Relaxed structures from a DFT study of Te on Se's site in free-standing monolayer 1T-HfSe2

They can include metastable forms and reference structures, such as a clean host or a free molecule. Learned potentials proposed many of the starting structures, and made any amorphous part.

A slab (Hf36Se71Te), relaxed in rev-vdW-DF2:
108
Lattice="22.4991 0 0 -11.2495 19.4848 0 0 0 19" pbc="T T F"
Se 11.25 10.822 7.749
Se -5.624 14.071 7.749
Se 1.856 1.093 7.812
Se 5.62 1.081 7.761
Se 9.376 1.083 7.753
Se 13.125 1.083 7.756
Se 16.878 1.082 7.765
Se 20.642 1.094 7.812
Se 0 4.31 7.817
Se 3.755 4.333 7.777
Se 7.504 4.329 7.756
Se 11.251 4.33 7.755
Se 14.996 4.329 7.76
Se 18.743 4.334 7.78
Se -1.872 7.574 7.769
Se 1.87 7.575 7.768
Se 5.626 7.58 7.757
Se 9.376 7.576 7.752
Se 13.124 7.576 7.754
Se 16.873 7.578 7.76
Se -3.749 10.823 7.755
Se 0 10.825 7.759
Se 3.749 10.825 7.757
Se 7.5 10.823 7.752
Se 14.999 10.822 7.751
Se -1.873 14.072 7.753
Se 1.875 14.072 7.756
Se 5.623 14.072 7.755
Se 9.371 14.068 7.752
Se 13.126 14.069 7.75
Se -7.501 17.325 7.758
Se -3.748 17.32 7.751
Se 0.001 17.32 7.753
Se 3.75 17.32 7.756
Se 7.5 17.324 7.762
Se 11.248 17.313 7.772
Hf 7.504 -0.001 9.327
Hf 11.25 0 9.329
Hf 14.996 -0.001 9.332
Hf 5.633 3.246 9.34
Hf 9.376 3.248 9.329
Hf 13.121 3.248 9.333
Hf 16.861 3.248 9.344
Hf -3.755 6.504 9.346
Hf 3.758 6.505 9.342
Hf 7.504 6.496 9.329
Hf 11.25 6.495 9.33
Hf 14.996 6.497 9.334
Hf -5.627 9.744 9.33
Hf -1.877 9.746 9.334
Hf 1.876 9.746 9.334
Hf 5.628 9.745 9.331
Hf 9.375 9.741 9.326
Hf 13.124 9.742 9.326
Hf -7.499 12.988 9.324
Hf -3.75 12.99 9.327
Hf 0 12.991 9.332
Hf 3.75 12.99 9.332
Hf 7.5 12.988 9.328
Hf 11.249 12.985 9.323
Hf -5.623 16.235 9.324
Hf -1.875 16.237 9.327
Hf 1.874 16.237 9.33
Hf 5.622 16.235 9.331
Hf 9.37 16.229 9.336
Hf 13.128 16.227 9.334
Hf 1.903 3.266 9.368
Hf 20.592 3.265 9.371
Hf 0.001 6.505 9.359
Hf -7.492 19.48 9.351
Hf 7.492 19.481 9.352
Hf 11.25 19.452 9.365
Se 3.786 2.158 10.927
Se 7.511 2.16 10.908
Se 11.249 2.163 10.906
Se 14.988 2.161 10.912
Se 18.715 2.158 10.929
Se -1.888 5.444 10.932
Se 1.889 5.444 10.93
Se 5.635 5.417 10.91
Se 9.376 5.412 10.905
Se 13.121 5.413 10.908
Se 16.864 5.417 10.915
Se -3.754 8.672 10.913
Se 0 8.675 10.918
Se 3.754 8.67 10.912
Se 7.503 8.661 10.904
Se 11.25 8.66 10.903
Se 14.996 8.663 10.906
Se -5.625 11.909 10.902
Se -1.876 11.912 10.907
Se 1.875 11.911 10.909
Se 5.625 11.908 10.905
Se 9.376 11.905 10.901
Se 13.125 11.906 10.9
Se -7.491 15.146 10.903
Se 7.493 15.146 10.907
Se 11.25 15.143 10.904
Se -3.748 15.155 10.901
Se -0.001 15.156 10.906
Se 3.748 15.154 10.907
Se -9.353 18.372 10.923
Se -5.613 18.393 10.909
Se -1.874 18.401 10.903
Se 1.872 18.401 10.906
Se 5.613 18.395 10.914
Se 9.353 18.373 10.923
Te 0.001 2.161 11.251
